Relaxed structures: R-3m Sb(0001) on P21/c NdCuS2(001)

6 cells of Sb(0001) on 2 of NdCuS2(001), with [10-10] along [010]; the film is strained by +0.0% and −4.4% in the plane and +3.1% along its normal. The learned potential PET-MAD placed the film on the substrate, for up to three pairs of terminations. DFT then relaxed up to 6 Å on each side of the interface, with the rest of the substrate held and the rest of the film rigid, and the same atoms of each slab alone.

The interface (Cu28Nd28S56Sb48), relaxed in r2SCAN+rVV10:
160
Lattice="0 7.1719 0 -12.9913 0 0 0 0 53.76" pbc="T T F"
S -10.388 5.082 7.307
S -3.893 5.082 7.307
Nd -11.06 0.262 8.649
Nd -4.564 0.262 8.649
Cu -12.018 4.679 8.862
Cu -5.523 4.679 8.862
S -7.175 6.425 8.928
S -0.679 6.425 8.928
S -12.737 2.599 9.091
S -6.241 2.599 9.091
Nd -8.689 4.093 9.295
Nd -2.193 4.093 9.295
Cu -7.368 1.136 10.433
Cu -0.872 1.136 10.433
S -9.59 1.67 10.592
S -3.095 1.67 10.592
S -10.749 5.561 10.755
S -4.253 5.561 10.755
Cu -6.507 6.016 11.145
Cu -0.012 6.016 11.145
Nd -11.607 3.182 12.08
Nd -5.112 3.182 12.08
S -7.717 4.408 12.308
S -1.222 4.408 12.308
S -6.622 0.827 12.655
S -0.126 0.827 12.655
Nd -9.216 6.823 12.805
Nd -2.72 6.823 12.805
Cu -7.857 2.463 13.784
Cu -1.361 2.463 13.784
S -10.082 1.969 14.173
S -3.586 1.969 14.173
S -11.201 5.203 14.188
S -4.706 5.203 14.188
Cu -6.93 4.709 14.577
Cu -0.435 4.709 14.577
Nd -12.071 0.37 15.517
Nd -5.575 0.37 15.517
S -8.176 6.346 15.693
S -1.68 6.346 15.693
S -7.082 2.76 16.048
S -0.586 2.76 16.048
Nd -9.682 3.956 16.224
Nd -3.186 3.956 16.224
Cu -8.327 1.123 17.164
Cu -1.831 1.123 17.164
S -10.552 1.617 17.553
S -4.056 1.617 17.553
S -11.671 5.555 17.568
S -5.176 5.555 17.568
Cu -7.4 6.049 17.957
Cu -0.905 6.049 17.957
Nd -12.541 3.216 18.897
Nd -6.045 3.216 18.897
S -8.646 4.412 19.073
S -2.15 4.412 19.073
S -7.552 0.826 19.429
S -1.056 0.826 19.429
Nd -10.152 6.802 19.605
Nd -3.656 6.802 19.605
Cu -8.797 2.463 20.545
Cu -2.301 2.463 20.545
S -11.022 1.969 20.934
S -4.526 1.969 20.934
S -12.141 5.203 20.949
S -5.646 5.203 20.949
Cu -7.87 4.709 21.338
Cu -1.375 4.709 21.338
Nd -6.515 0.37 22.278
Nd -0.019 0.37 22.278
S -9.116 6.346 22.454
S -2.62 6.346 22.454
S -8.021 2.76 22.809
S -1.526 2.76 22.809
Nd -10.622 3.956 22.985
Nd -4.126 3.956 22.985
Cu -9.267 1.123 23.925
Cu -2.771 1.123 23.925
S -11.492 1.617 24.314
S -4.996 1.617 24.314
S -12.611 5.555 24.329
S -6.116 5.555 24.329
Cu -8.34 6.049 24.718
Cu -1.845 6.049 24.718
Nd -0.494 3.242 25.642
Nd -6.992 3.236 25.651
S -9.581 4.404 25.785
S -3.077 4.404 25.8
S -2.007 0.842 26.145
S -8.479 0.808 26.173
Nd -11.059 6.765 26.41
Nd -4.596 6.769 26.396
Cu -9.691 2.423 27.299
Cu -3.23 2.452 27.324
S -5.489 1.964 27.639
S -11.954 2.008 27.655
S -6.595 5.234 27.849
S -0.05 5.218 27.85
Cu -8.801 4.668 28.038
Cu -2.262 4.713 28.065
Nd -1.086 0.479 28.877
Nd -7.549 0.489 29.019
S -3.543 6.258 29.127
S -9.96 6.176 29.288
S -9.043 2.789 29.519
S -2.485 2.802 29.518
Cu -10.666 1.067 29.608
Nd -5.028 3.8 29.698
Nd -11.601 3.861 29.848
Cu -3.673 0.98 30.453
S -12.498 1.457 30.92
S -5.777 1.442 30.996
Sb -2.922 0.316 32.915
Sb -5.179 3.981 33.033
Sb -0.65 3.987 32.964
Sb -7.427 0.213 33.081
Sb -11.476 0.204 33.215
Sb -9.519 4.015 33.159
Sb -2.902 2.772 34.384
Sb -7.337 2.704 34.531
Sb -5.108 6.406 34.543
Sb -11.617 2.709 34.642
Sb -0.794 6.34 34.617
Sb -9.402 6.287 34.949
Sb -9.444 1.611 37.03
Sb -5.109 1.629 37.033
Sb -0.781 1.619 37.034
Sb -11.612 5.196 37.028
Sb -7.285 5.196 37.021
Sb -2.948 5.196 37.038
Sb -11.607 0.46 38.581
Sb -7.276 0.46 38.581
Sb -2.946 0.46 38.581
Sb -9.441 4.046 38.581
Sb -5.111 4.046 38.581
Sb -0.78 4.046 38.581
Sb -11.607 2.825 40.913
Sb -7.276 2.825 40.913
Sb -2.946 2.825 40.913
Sb -9.442 6.411 40.913
Sb -5.111 6.411 40.913
Sb -0.781 6.411 40.913
Sb -9.441 1.671 42.451
Sb -5.111 1.671 42.451
Sb -0.78 1.671 42.451
Sb -11.607 5.257 42.451
Sb -7.276 5.257 42.451
Sb -2.946 5.257 42.451
Sb -11.607 0.539 44.84
Sb -7.277 0.539 44.84
Sb -2.947 0.539 44.84
Sb -9.442 4.125 44.84
Sb -5.112 4.125 44.84
Sb -0.781 4.125 44.84
Sb -11.608 2.97 46.387
Sb -7.278 2.97 46.387
Sb -2.947 2.97 46.387
Sb -9.443 6.556 46.387
Sb -5.113 6.556 46.387
Sb -0.782 6.556 46.387

The strained slab of R-3m Sb(0001) alone (Sb48), relaxed in r2SCAN+rVV10:
48
Lattice="0 7.1719 0 -12.9913 0 0 0 0 26.88" pbc="T T F"
Sb -11.654 0.317 6.798
Sb -7.325 0.315 6.797
Sb -2.994 0.317 6.797
Sb -9.49 3.901 6.798
Sb -5.16 3.9 6.797
Sb -0.83 3.902 6.8
Sb -11.655 2.744 8.344
Sb -7.324 2.743 8.344
Sb -2.993 2.744 8.345
Sb -9.489 6.33 8.343
Sb -5.159 6.33 8.342
Sb -0.828 6.333 8.343
Sb -9.492 1.609 10.738
Sb -5.162 1.61 10.739
Sb -0.831 1.609 10.739
Sb -11.656 5.195 10.738
Sb -7.326 5.195 10.739
Sb -2.996 5.195 10.738
Sb -11.658 0.456 12.277
Sb -7.327 0.456 12.277
Sb -2.997 0.456 12.277
Sb -9.492 4.042 12.277
Sb -5.162 4.042 12.277
Sb -0.832 4.042 12.277
Sb -11.658 2.82 14.609
Sb -7.328 2.82 14.609
Sb -2.997 2.82 14.609
Sb -9.493 6.406 14.609
Sb -5.162 6.406 14.609
Sb -0.832 6.406 14.609
Sb -9.492 1.667 16.147
Sb -5.162 1.667 16.147
Sb -0.832 1.667 16.147
Sb -11.658 5.253 16.147
Sb -7.327 5.253 16.147
Sb -2.997 5.253 16.147
Sb -11.659 0.535 18.536
Sb -7.328 0.535 18.536
Sb -2.998 0.535 18.536
Sb -9.493 4.121 18.536
Sb -5.163 4.121 18.536
Sb -0.833 4.121 18.536
Sb -11.659 2.965 20.083
Sb -7.329 2.965 20.083
Sb -2.999 2.965 20.083
Sb -9.494 6.551 20.083
Sb -5.164 6.551 20.083
Sb -0.833 6.551 20.083
